Relaxed structures from a DFT study of the (313) twin boundary in C54 TiSi2

They can include metastable forms and reference structures, such as a clean host or a free molecule. Learned potentials proposed many of the starting structures, and made any amorphous part.

One form of the boundary (76 Si and 38 Ti atoms), relaxed in r2SCAN:
114
Lattice="4.885 0 0 -1.1688 12.5167 0 0 0 26.3383" pbc="T T T"
Si 1.847 10.04 0.09
Si -0.598 10.645 0.17
Si 3.034 0.174 0.467
Ti 0.587 0.885 0.585
Ti 3.051 2.915 0.909
Si 0.606 3.625 1.033
Si 2.982 5.657 1.441
Si 0.546 6.258 1.584
Si 3.013 8.268 1.903
Ti 0.572 8.982 2.017
Ti 3.035 11.031 2.35
Si 0.6 11.735 2.392
Si 4.159 1.238 2.761
Si 1.717 1.85 2.762
Si 4.239 3.988 3.135
Ti 1.753 4.638 3.476
Ti 4.188 6.593 3.861
Si 1.752 7.377 3.902
Si -0.789 9.342 4.121
Si 1.588 10.012 4.217
Si -0.631 12.105 4.525
Si 2.977 2.78 4.715
Ti 2.94 0.182 4.821
Ti 0.539 2.237 4.926
Si 0.486 4.952 5.909
Si 2.944 5.608 5.985
Si 2.915 10.753 6.026
Si 0.519 7.668 6.108
Ti 2.972 8.304 6.16
Ti 2.973 2.206 7.091
Ti 0.439 0.174 7.222
Si 0.52 2.804 7.253
Si 1.689 12.152 7.518
Si -0.729 9.938 7.815
Si 1.571 9.35 7.901
Ti 1.741 6.435 8.176
Si 4.188 7.145 8.207
Ti 4.205 4.543 8.625
Si 1.803 3.86 8.913
Si 4.144 1.79 9.242
Si 1.693 1.209 9.273
Ti 0.58 10.956 9.647
Si 3.027 11.678 9.575
Ti 3.018 8.909 9.943
Si 0.573 8.184 10.089
Si 3.002 6.168 10.464
Si 0.561 5.567 10.605
Si 3.048 3.549 11.014
Ti 0.601 2.843 11.103
Ti 3.021 0.804 11.416
Si 0.579 0.102 11.54
Si 1.837 10.557 11.83
Si -0.613 9.967 11.917
Si 1.857 7.949 12.27
Ti -0.585 7.222 12.419
Ti 1.872 5.229 12.786
Si 4.317 4.505 12.926
Si 4.314 1.871 13.339
Si 1.869 2.477 13.259
Si 0.682 12.343 13.636
Ti 3.13 11.632 13.754
Ti 0.666 9.601 14.078
Si 3.11 8.892 14.202
Si 0.734 6.86 14.61
Si 3.17 6.259 14.753
Si 0.703 4.248 15.072
Ti 3.144 3.535 15.186
Ti 0.682 1.486 15.519
Si 3.116 0.781 15.562
Si 2 10.667 15.931
Si -0.443 11.279 15.93
Si -0.523 8.528 16.304
Ti 1.963 7.878 16.645
Ti -0.472 5.924 17.031
Si 1.964 5.14 17.071
Si 4.505 3.175 17.29
Si 2.128 2.505 17.386
Si 4.348 0.412 17.694
Si 0.739 9.737 17.885
Ti 0.776 12.335 17.99
Ti 3.177 10.28 18.096
Si 3.23 7.565 19.078
Si 0.801 1.764 19.195
Si 0.772 6.909 19.154
Ti 0.745 4.213 19.329
Si 3.197 4.848 19.278
Ti 0.743 10.311 20.26
Si 3.197 9.713 20.422
Ti 3.277 12.342 20.391
Si 2.027 0.364 20.687
Si 4.445 2.579 20.984
Si 2.145 3.167 21.07
Ti 1.975 6.082 21.345
Si -0.472 5.372 21.377
Ti -0.488 7.974 21.794
Si 1.913 8.656 22.082
Si -0.428 10.727 22.411
Si 2.024 11.307 22.443
Si 0.69 0.839 22.744
Ti 3.137 1.561 22.817
Ti 0.698 3.608 23.112
Si 3.143 4.332 23.258
Si 0.715 6.349 23.633
Si 3.155 6.949 23.774
Si 0.668 8.968 24.183
Ti 3.115 9.674 24.273
Ti 0.695 11.713 24.585
Si 3.137 12.415 24.709
Si 1.879 1.96 25
Si 4.329 2.55 25.086
Si 1.859 4.568 25.439
Ti 4.301 5.295 25.588
Ti 1.845 7.287 25.956
Si -0.601 8.012 26.096

One form of the boundary (72 Si and 36 Ti atoms), relaxed in r2SCAN:
108
Lattice="4.885 0 0 -1.1688 12.5167 0 0 0 25.2206" pbc="T T T"
Si 1.321 8.539 0.011
Si 3.733 10.56 0.362
Ti 1.285 11.278 0.521
Ti 0.021 0.774 0.868
Si 2.455 1.498 1.001
Si 0.03 3.517 1.327
Si 2.484 4.113 1.395
Si 0.054 6.144 1.688
Ti 2.509 6.864 1.804
Ti 0.046 8.918 2.188
Si 2.475 9.626 2.35
Si -0.071 11.618 2.711
Si 2.389 12.247 2.773
Si 1.192 1.821 3.191
Ti 3.638 2.528 3.316
Ti 1.236 4.535 3.566
Si 3.665 5.264 3.717
Si 1.162 7.176 3.808
Si 3.694 7.783 3.999
Si 1.063 9.912 4.492
Ti 3.522 10.551 4.834
Ti 2.242 0.036 4.943
Si 4.658 0.718 4.893
Si -0.08 3.749 5.513
Si 2.212 8.055 5.832
Ti 0.07 6.321 5.851
Si 2.568 4.855 5.966
Ti 3.384 2.153 6.658
Si 0.966 1.519 6.815
Si 2.321 11.968 7.021
Si -0.135 11.367 7.051
Ti -0.118 8.627 7.563
Si 2.359 9.423 7.732
Ti 2.323 6.633 7.96
Si 2.239 3.902 8.319
Si -0.134 5.956 8.291
Si -0.233 3.227 8.564
Si 2.286 1.24 8.914
Ti 4.735 0.511 8.988
Ti 1.15 11.027 9.316
Si 3.628 10.366 9.544
Si 1.11 8.285 9.807
Si 3.57 7.681 9.912
Ti 3.563 4.946 10.338
Si 1.137 5.648 10.3
Ti 1.128 2.933 10.679
Si 3.572 2.21 10.823
Si 1.133 0.183 11.187
Si 2.402 12.1 11.294
Ti 2.423 9.346 11.744
Si -0.009 10.077 11.668
Ti -0.04 7.342 12.083
Si 2.403 6.63 12.189
Si -0.064 4.563 12.518
Si 2.395 3.978 12.622
Si -0.016 1.956 12.972
Ti 2.431 1.239 13.131
Ti 3.695 11.743 13.478
Si 1.262 11.019 13.611
Si 3.686 9 13.937
Si 1.233 8.404 14.006
Si 3.662 6.373 14.299
Ti 1.208 5.653 14.414
Ti 3.67 3.599 14.798
Si 1.242 2.891 14.96
Si 3.787 0.899 15.322
Si 1.327 0.27 15.384
Si 2.524 10.696 15.801
Ti 0.078 9.989 15.926
Ti 2.48 7.982 16.176
Si 0.051 7.253 16.327
Si 2.554 5.341 16.419
Si 0.022 4.733 16.609
Si 2.653 2.605 17.102
Ti 0.194 1.966 17.444
Si -0.942 11.798 17.503
Ti 1.474 12.48 17.554
Si 3.796 8.768 18.123
Si 1.504 4.462 18.442
Ti 3.647 6.196 18.461
Si 1.148 7.662 18.576
Ti 0.333 10.364 19.268
Si 2.75 10.998 19.425
Si 1.395 0.548 19.632
Si 3.851 1.15 19.661
Ti 3.834 3.89 20.173
Si 1.357 3.094 20.343
Ti 1.394 5.884 20.571
Si 3.85 6.561 20.902
Si 1.477 8.615 20.929
Si 3.949 9.289 21.175
Si 1.43 11.276 21.524
Ti -1.019 12.006 21.598
Ti 2.566 1.489 21.926
Si 0.088 2.15 22.154
Si 2.607 4.231 22.417
Si 0.146 4.836 22.522
Si 2.579 6.869 22.91
Ti 0.153 7.571 22.949
Ti 2.588 9.584 23.289
Si 0.144 10.307 23.434
Si 2.583 12.333 23.797
Si 1.315 0.417 23.904
Si 3.725 2.44 24.279
Ti 1.294 3.17 24.354
Ti 3.757 5.175 24.694
Si 1.313 5.887 24.799
Si 3.781 7.953 25.128

One form of the boundary (148 Si and 74 Ti atoms), relaxed in r2SCAN:
222
Lattice="9.77 0 0 3.7163 12.5167 0 0 0 25.6764" pbc="T T T"
Si 11.046 8.546 0.028
Si 6.127 8.568 0.05
Si 3.719 10.589 0.402
Si 8.587 10.6 0.369
Ti 6.145 11.32 0.528
Ti 11.043 11.294 0.525
Ti 9.767 0.8 0.844
Ti 4.883 0.793 0.861
Si 2.454 1.529 0.941
Si 7.316 1.527 0.937
Si 4.901 3.544 1.269
Si 9.779 3.561 1.253
Si 7.336 4.125 1.328
Si 2.455 4.124 1.365
Si 9.775 6.185 1.601
Si 4.883 6.203 1.704
Ti 2.447 6.863 1.822
Ti 7.324 6.901 1.797
Ti 9.76 8.962 2.181
Ti 4.875 8.888 2.299
Si 12.231 9.564 2.347
Si 7.293 9.661 2.338
Si 4.798 11.633 2.74
Si 9.681 11.664 2.709
Si 7.261 12.265 2.792
Si 12.157 12.281 2.789
Si 1.153 1.795 3.081
Si 6.106 1.777 3.189
Ti 3.677 2.466 3.235
Ti 8.498 2.485 3.162
Ti 6.136 4.498 3.506
Si 8.504 5.38 3.541
Ti 10.99 4.641 3.554
Si 3.735 5.127 3.604
Si 6.003 7.095 3.842
Si 10.707 7.254 3.803
Si 8.413 7.863 3.966
Si 10.887 10.057 4.31
Si 5.985 9.995 4.49
Si 4.161 8.248 4.902
Ti 8.438 10.552 4.875
Ti 3.551 10.681 4.906
Ti 7.171 0.048 5.005
Ti 2.269 0.074 5.014
Si 4.725 0.682 4.965
Si 9.569 0.857 4.97
Si 2.135 2.884 5.061
Si 9.181 3.812 5.164
Si 2.477 6.081 5.449
Si 5.079 3.519 5.499
Ti 9.494 6.39 5.878
Si 7.133 8.071 5.944
Si 11.252 8.334 5.914
Ti 5.131 6.196 5.966
Si 7.295 4.753 6.319
Ti 8.36 2.223 6.845
Ti 10.936 4.245 6.785
Si 5.966 1.426 6.924
Ti 3.517 2.116 6.915
Si 1.028 1.53 6.972
Si 3.645 4.577 7.053
Si 7.236 11.97 7.145
Si 12.124 11.995 7.144
Si 9.664 11.309 7.159
Si 4.781 11.378 7.187
Ti 4.803 8.636 7.669
Ti 9.611 8.608 7.827
Si 7.235 9.424 7.894
Si 12.122 9.379 7.853
Ti 2.316 6.62 8.084
Ti 7.227 6.665 8.135
Si 9.636 5.848 8.379
Si 4.798 6.117 8.5
Si 7.2 3.897 8.631
Si 9.611 3.276 8.814
Si 4.741 3.194 8.878
Si 2.274 3.763 8.91
Ti 4.785 0.495 9.149
Si 7.218 1.275 9.094
Ti 9.651 0.498 9.173
Si 2.331 1.202 9.15
Ti 6.05 11.032 9.479
Ti 10.942 11.024 9.476
Si 3.64 10.341 9.697
Si 8.524 10.348 9.717
Si 6.011 8.29 9.972
Si 10.905 8.274 9.993
Si 3.573 7.709 10.087
Si 8.478 7.655 10.116
Si 6.087 5.618 10.493
Si 10.937 5.644 10.467
Ti 8.498 4.928 10.599
Ti 3.637 4.952 10.619
Ti 6.067 2.91 10.941
Ti 1.142 2.864 11
Si 3.614 2.187 11.088
Si 8.485 2.172 11.072
Si 1.164 0.16 11.394
Si 6.042 0.167 11.381
Si 7.308 12.063 11.497
Si 12.196 12.072 11.481
Si 9.77 10.048 11.843
Si 4.888 10.052 11.831
Ti 7.326 9.325 11.918
Ti 12.204 9.337 11.923
Ti 4.874 7.314 12.252
Ti 9.765 7.306 12.29
Si 2.426 6.609 12.375
Si 7.324 6.602 12.402
Si 4.887 4.531 12.755
Si 9.775 4.569 12.767
Si 7.359 3.948 12.888
Si 2.441 3.971 12.867
Si 4.9 1.916 13.207
Si 9.767 1.928 13.24
Ti 2.444 1.223 13.363
Ti 7.341 1.197 13.367
Ti 3.719 11.716 13.682
Ti 8.603 11.724 13.699
Si 6.17 10.99 13.775
Si 11.033 10.988 13.779
Si 3.707 8.956 14.091
Si 8.585 8.973 14.107
Si 6.15 8.392 14.166
Si 11.032 8.393 14.203
Si 3.712 6.331 14.439
Si 8.604 6.314 14.542
Ti 6.162 5.616 14.635
Ti 11.039 5.653 14.66
Ti 3.726 3.555 15.019
Ti 8.611 3.629 15.137
Si 6.193 2.855 15.176
Si 1.256 2.953 15.185
Si 3.805 0.853 15.547
Si 1.33 0.236 15.627
Si 6.225 0.252 15.63
Si 8.689 0.884 15.578
Si 12.333 10.722 15.919
Ti 4.989 10.032 16
Si 7.381 10.739 16.028
Ti 9.81 10.051 16.073
Ti 7.351 8.019 16.344
Si 4.982 7.136 16.379
Si 9.751 7.389 16.442
Ti 2.496 7.875 16.392
Si 2.779 5.263 16.641
Si 7.483 5.422 16.68
Si 5.074 4.654 16.805
Si 2.599 2.46 17.148
Si 7.502 2.522 17.328
Ti 9.935 1.835 17.745
Ti 5.048 1.964 17.713
Si 9.326 4.268 17.74
Si 3.917 11.659 17.808
Si 8.761 11.834 17.803
Ti 6.315 12.469 17.844
Si 11.352 9.633 17.899
Ti 11.217 12.442 17.852
Si 4.305 8.704 18.002
Si 11.01 6.436 18.287
Si 8.407 8.998 18.337
Ti 3.992 6.127 18.716
Si 2.235 4.183 18.752
Si 6.353 4.446 18.783
Ti 8.356 6.32 18.804
Si 6.191 7.764 19.157
Ti 2.551 8.271 19.623
Ti 5.127 10.293 19.683
Ti 9.969 10.401 19.753
Si 12.459 10.987 19.81
Si 7.52 11.091 19.762
Si 9.842 7.94 19.891
Si 1.363 0.522 19.982
Si 6.25 0.547 19.983
Si 8.705 1.139 20.025
Si 3.823 1.208 19.997
Ti 8.683 3.881 20.507
Si 1.364 3.138 20.692
Si 6.251 3.093 20.733
Ti 3.876 3.909 20.665
Ti 11.17 5.897 20.922
Ti 6.259 5.852 20.973
Si 3.85 6.669 21.217
Si 8.688 6.4 21.338
Si 6.286 8.62 21.47
Si 11.212 8.753 21.749
Si 3.875 9.241 21.652
Si 8.745 9.323 21.716
Si 6.268 11.242 21.932
Si 11.156 11.315 21.988
Ti 3.835 12.019 22.011
Ti 8.702 12.022 21.987
Ti 2.544 1.493 22.314
Ti 7.436 1.485 22.317
Si 9.846 2.175 22.535
Si 4.962 2.168 22.556
Si 2.581 4.243 22.831
Si 7.475 4.227 22.811
Si 9.913 4.808 22.926
Si 5.008 4.862 22.954
Si 2.549 6.872 23.305
Si 7.399 6.899 23.332
Ti 4.988 7.589 23.437
Ti 9.849 7.565 23.457
Ti 7.419 9.606 23.779
Ti 12.344 9.653 23.839
Si 5.001 10.345 23.91
Si 9.873 10.33 23.926
Si 7.444 12.35 24.219
Si 12.322 12.357 24.232
Si 1.29 0.445 24.319
Si 6.178 0.454 24.336
Si 3.716 2.469 24.681
Si 8.598 2.465 24.669
Ti 1.282 3.18 24.761
Ti 6.16 3.192 24.756
Ti 3.721 5.21 25.128
Ti 8.613 5.203 25.09
Si 6.162 5.914 25.24
Si 11.06 5.908 25.213
Si 3.711 7.948 25.606
Si 8.599 7.986 25.593

One form of the boundary (68 Si and 34 Ti atoms), relaxed in r2SCAN:
102
Lattice="4.885 0 0 -1.1688 12.5167 0 0 0 23.636" pbc="T T T"
Si -0.554 6.018 0.223
Si 1.889 6.611 0.303
Si -0.569 8.633 0.6
Ti 1.874 9.351 0.726
Ti -0.561 11.373 1.071
Si 1.879 12.081 1.23
Si 0.534 1.608 1.653
Si 2.986 2.201 1.772
Si 0.586 4.211 2.054
Ti 3.044 4.947 2.157
Ti 0.61 7.017 2.46
Si 3.051 7.71 2.575
Si 0.549 9.727 2.913
Si 2.993 10.307 2.934
Si 0.619 12.441 3.332
Ti 4.188 0.584 3.677
Ti 1.729 2.538 4.037
Si 4.177 3.33 4.06
Si 1.692 5.296 4.212
Si 4.241 5.893 4.267
Si 1.714 8.077 4.662
Si -0.637 11.211 4.91
Ti -0.711 8.594 4.971
Ti 1.817 10.693 5.098
Si 2.914 0.907 6.104
Si 2.859 6.364 6.091
Si 0.5 1.603 6.181
Si 2.932 3.463 6.228
Ti 0.493 4.388 6.285
Ti 1.796 8.561 7.345
Ti -0.651 10.561 7.263
Si 1.782 11.198 7.438
Si -0.634 7.934 7.667
Si 1.462 6.07 8.036
Si 3.891 5.237 8.157
Ti 4.162 2.427 8.327
Si 1.712 3.161 8.351
Ti 1.748 0.498 8.727
Si 3.069 12.323 9.039
Si 2.99 9.618 9.437
Si 0.543 10.208 9.425
Ti 3.006 6.887 9.859
Si 0.571 7.627 9.852
Ti 0.563 4.844 10.177
Si 2.996 4.109 10.287
Si 0.532 2.086 10.601
Si 2.975 1.489 10.732
Si -0.569 11.981 11.145
Ti 1.876 11.267 11.294
Ti -0.586 9.264 11.645
Si 1.863 8.547 11.763
Si 4.271 6.499 12.041
Si 1.827 5.906 12.121
Si 4.285 3.883 12.418
Ti 1.842 3.165 12.544
Ti 4.277 1.144 12.889
Si 1.837 0.435 13.048
Si 3.182 10.908 13.471
Si 0.73 10.316 13.59
Si 3.13 8.306 13.872
Ti 0.672 7.569 13.975
Ti 3.107 5.499 14.278
Si 0.665 4.806 14.393
Si 3.167 2.79 14.731
Si 0.723 2.209 14.752
Si 3.097 0.076 15.15
Ti -0.472 11.933 15.495
Si -0.461 9.187 15.878
Ti 1.987 9.979 15.855
Si 2.024 7.221 16.03
Si -0.525 6.624 16.085
Si 2.002 4.44 16.48
Si 4.353 1.305 16.728
Ti 4.428 3.923 16.789
Ti 1.899 1.823 16.916
Si 0.857 6.152 17.909
Si 0.802 11.61 17.922
Si 0.784 9.054 18.046
Si 3.217 10.914 17.999
Ti 3.223 8.129 18.103
Ti 4.368 1.955 19.081
Ti 1.921 3.955 19.163
Si 1.935 1.318 19.256
Si 4.35 4.583 19.485
Si 2.255 6.446 19.854
Si -0.175 7.28 19.975
Ti -0.446 10.09 20.145
Si 2.004 9.356 20.169
Ti 1.968 12.019 20.545
Si 0.647 0.194 20.857
Si 3.173 2.309 21.243
Si 0.726 2.899 21.255
Si 3.145 4.89 21.67
Ti 0.711 5.63 21.677
Ti 3.153 7.673 21.995
Si 0.72 8.408 22.105
Si 3.184 10.431 22.419
Si 0.742 11.028 22.55
Si 4.285 0.535 22.963
Ti 1.84 1.249 23.112
Ti 4.302 3.253 23.463
Si 1.853 3.97 23.581

The cleaved cell (76 Si and 38 Ti atoms), relaxed in r2SCAN:
114
Lattice="4.885 0 0 -1.1688 12.5167 0 0 0 39.3383" pbc="T T F"
Si 3.058 10.83 6.76
Ti 2.998 8.314 7.215
Si 0.56 7.842 7.3
Si 0.345 2.722 7.687
Si 1.847 4.585 7.711
Ti 2.834 2.194 7.953
Ti 0.429 0.213 8.223
Si 1.699 12.152 8.317
Si -0.708 10.002 8.661
Si 1.627 9.577 8.757
Si 4.171 7.099 9.193
Ti 1.752 6.538 9.282
Ti 4.163 4.504 9.503
Si 1.743 3.788 9.91
Si 4.17 1.827 10.075
Si 1.711 1.224 10.183
Si 2.994 11.726 10.448
Ti 0.556 10.989 10.557
Ti 3 8.927 10.849
Si 0.556 8.218 11.051
Si 0.554 5.584 11.532
Si 3.002 6.185 11.453
Si 3.044 3.576 11.949
Ti 0.582 2.847 12.011
Ti 3.009 0.829 12.328
Si 0.558 0.11 12.446
Si 1.819 10.578 12.745
Si -0.631 9.983 12.834
Si 1.852 7.962 13.2
Ti -0.584 7.239 13.373
Ti 1.859 5.234 13.725
Si 4.311 4.524 13.874
Si 1.848 2.489 14.181
Si 4.294 1.875 14.264
Si 0.665 12.358 14.55
Ti 3.112 11.647 14.678
Ti 0.65 9.62 15.003
Si 3.093 8.908 15.138
Si 0.728 6.876 15.549
Si 3.161 6.273 15.688
Si 0.691 4.257 16.009
Ti 3.13 3.543 16.11
Ti 0.667 1.501 16.442
Si 3.1 0.79 16.488
Si 1.984 10.684 16.861
Si -0.461 11.299 16.858
Si -0.532 8.544 17.235
Ti 1.953 7.893 17.582
Si 1.954 5.158 17.997
Ti -0.483 5.937 17.962
Si 4.486 3.181 18.219
Si 2.111 2.518 18.316
Si 4.336 0.429 18.623
Si 0.728 9.75 18.82
Ti 0.765 12.348 18.921
Ti 3.165 10.297 19.025
Si 3.225 7.583 20.003
Si 0.795 1.774 20.129
Si 0.765 6.923 20.078
Si 3.185 4.852 20.202
Ti 0.734 4.225 20.253
Ti 0.724 10.325 21.199
Ti 3.264 12.356 21.329
Si 3.18 9.727 21.352
Si 2.015 0.376 21.62
Si 4.428 2.593 21.908
Si 2.125 3.161 21.992
Si -0.479 5.391 22.289
Ti 1.966 6.095 22.265
Ti -0.498 7.992 22.717
Si 1.905 8.672 23.017
Si -0.449 10.74 23.354
Si 2 11.317 23.387
Si 0.679 0.845 23.682
Ti 3.129 1.569 23.748
Ti 0.687 3.613 24.038
Si 3.136 4.343 24.157
Si 0.705 6.366 24.545
Si 3.144 6.962 24.683
Si 0.648 8.986 25.114
Ti 3.092 9.689 25.224
Ti 0.671 11.718 25.549
Si 3.119 12.431 25.648
Si 1.867 1.956 25.923
Si 4.314 2.552 26.011
Si 1.852 4.572 26.317
Ti 4.288 5.298 26.488
Ti 1.839 7.293 26.851
Si -0.602 8.021 27.006
Si 1.796 10.057 27.384
Si -0.649 10.656 27.492
Si 3.034 0.178 27.754
Ti 0.588 0.91 27.855
Ti 3.029 2.92 28.186
Si 0.606 3.649 28.257
Si 2.969 5.648 28.691
Si 0.529 6.231 28.767
Si 2.992 8.31 29.104
Ti 0.543 8.998 29.334
Ti 2.967 10.999 29.744
Si 0.537 11.828 29.651
Si 4.197 1.294 30.021
Si 1.762 1.88 30.139
Si 4.193 3.845 30.307
Ti 1.73 4.602 30.744
Si 1.731 7.23 30.89
Ti 4.175 6.56 30.96
Si 3.77 9.098 31.394
Si 1.094 10.333 31.53
Ti 2.9 0.282 31.936
Si -0.728 12.196 31.86
Ti 0.397 2.221 32.254
Si 4.312 4.598 32.531
Si 2.79 2.743 32.579

The cleaved cell (76 Si and 38 Ti atoms), relaxed in r2SCAN:
114
Lattice="4.885 0 0 -1.1688 12.5167 0 0 0 39.3383" pbc="T T F"
Si 3.049 10.776 6.753
Ti 3.002 8.242 7.169
Si 0.561 7.752 7.253
Si 3.833 5.788 7.474
Si 0.474 2.745 7.895
Ti 2.932 2.21 7.978
Ti 0.455 0.165 8.219
Si 1.723 12.131 8.282
Si -0.68 9.971 8.637
Si 1.659 9.497 8.783
Ti 1.801 6.477 9.237
Si -0.644 7.149 9.358
Ti 4.211 4.464 9.601
Si 1.78 3.819 9.702
Si 4.197 1.783 10.094
Si 1.735 1.215 10.168
Si 3.005 11.7 10.447
Ti 0.57 10.959 10.551
Ti 3.047 8.913 10.865
Si 0.633 8.237 11.109
Si 0.588 5.573 11.537
Si 3.025 6.152 11.462
Si 3.036 3.55 11.903
Ti 0.599 2.844 11.999
Ti 3.031 0.81 12.33
Si 0.582 0.097 12.437
Si 1.836 10.575 12.747
Si -0.61 9.977 12.847
Si 1.886 7.946 13.236
Ti -0.558 7.227 13.366
Ti 1.879 5.221 13.735
Si 4.323 4.499 13.842
Si 1.873 2.481 14.168
Si 4.321 1.87 14.255
Si 0.685 12.349 14.548
Ti 3.132 11.639 14.678
Ti 0.68 9.612 15.009
Si 3.125 8.904 15.148
Si 0.751 6.862 15.554
Si 3.186 6.26 15.686
Si 0.708 4.25 15.997
Ti 3.149 3.533 16.105
Ti 0.688 1.492 16.438
Si 3.121 0.783 16.481
Si 2.007 10.676 16.864
Si -0.437 11.287 16.854
Si -0.506 8.534 17.242
Ti 1.978 7.884 17.582
Si 1.975 5.147 17.994
Ti -0.461 5.926 17.96
Si 4.509 3.172 18.215
Si 2.132 2.508 18.312
Si 4.357 0.424 18.62
Si 0.754 9.74 18.825
Ti 0.786 12.339 18.918
Ti 3.19 10.292 19.027
Si 3.248 7.574 20.003
Si 0.817 1.766 20.127
Si 0.79 6.917 20.073
Si 3.207 4.848 20.2
Ti 0.756 4.218 20.25
Ti 0.749 10.321 21.203
Ti 3.287 12.35 21.33
Si 3.203 9.72 21.353
Si 2.038 0.372 21.62
Si 4.451 2.587 21.907
Si 2.148 3.156 21.99
Si -0.457 5.384 22.288
Ti 1.988 6.089 22.263
Ti -0.474 7.987 22.718
Si 1.929 8.666 23.018
Si -0.427 10.735 23.357
Si 2.024 11.312 23.388
Si 0.702 0.84 23.683
Ti 3.152 1.564 23.749
Ti 0.71 3.607 24.038
Si 3.159 4.338 24.157
Si 0.728 6.36 24.545
Si 3.168 6.956 24.683
Si 0.672 8.981 25.114
Ti 3.115 9.682 25.226
Ti 0.695 11.713 25.55
Si 3.143 12.425 25.649
Si 1.891 1.951 25.924
Si 4.338 2.546 26.012
Si 1.876 4.565 26.318
Ti 4.311 5.292 26.488
Ti 1.864 7.287 26.851
Si -0.578 8.016 27.006
Si 1.82 10.051 27.386
Si -0.625 10.651 27.493
Si 3.059 0.173 27.755
Ti 0.612 0.905 27.857
Ti 3.054 2.915 28.188
Si 0.631 3.642 28.258
Si 2.994 5.642 28.692
Si 0.554 6.224 28.767
Si 3.015 8.303 29.103
Ti 0.566 8.992 29.336
Ti 2.992 10.994 29.746
Si 0.563 11.824 29.65
Si 4.221 1.289 30.022
Si 1.786 1.875 30.141
Si 4.219 3.84 30.308
Ti 1.756 4.597 30.745
Si 1.756 7.224 30.893
Ti 4.2 6.554 30.96
Si 3.792 9.09 31.392
Si 1.109 10.331 31.528
Ti 2.924 0.278 31.938
Si -0.705 12.193 31.864
Ti 0.421 2.218 32.256
Si 4.333 4.593 32.531
Si 2.813 2.738 32.586
